Relaxed crystal structures

Na2ZrCl6 (R-3), relaxed in r2SCAN+rVV10:
{"group": "R-3", "cell": {"a": 6.776, "c": 17.23}, "sites": [["Na", "6c", 0, 0, 0.3261], ["Zr", "3a", 0, 0, 0], ["Cl", "18f", 0.0135, 0.3072, 0.0821]]}

Na2HfBr6 (R-3), relaxed in r2SCAN+rVV10:
{"group": "R-3", "cell": {"a": 7.076, "c": 18.46}, "sites": [["Na", "6c", 0, 0, 0.3264], ["Hf", "3a", 0, 0, 0], ["Br", "18f", 0.014, 0.307, 0.0828]]}

Li2HfBr6 (R-3), relaxed in r2SCAN+rVV10:
{"group": "R-3", "cell": {"a": 6.642, "c": 18.686}, "sites": [["Li", "6c", 0, 0, 0.3328], ["Hf", "3a", 0, 0, 0], ["Br", "18f", 0.0015, 0.3218, 0.0807]]}

Li2HfBr6 (P-31m), relaxed in r2SCAN+rVV10:
{"group": "P-31m", "cell": {"a": 6.618, "c": 6.051}, "sites": [["Li", "2d", "1/3", "2/3", 0.5], ["Hf", "1a", 0, 0, 0], ["Br", "6k", 0.3247, 0, 0.2441]]}

Li2HfI6 (R-3), relaxed in r2SCAN+rVV10:
{"group": "R-3", "cell": {"a": 7.209, "c": 20.408}, "sites": [["Li", "6c", 0, 0, 0.3331], ["Hf", "3a", 0, 0, 0], ["I", "18f", 0.0016, 0.3215, 0.0816]]}
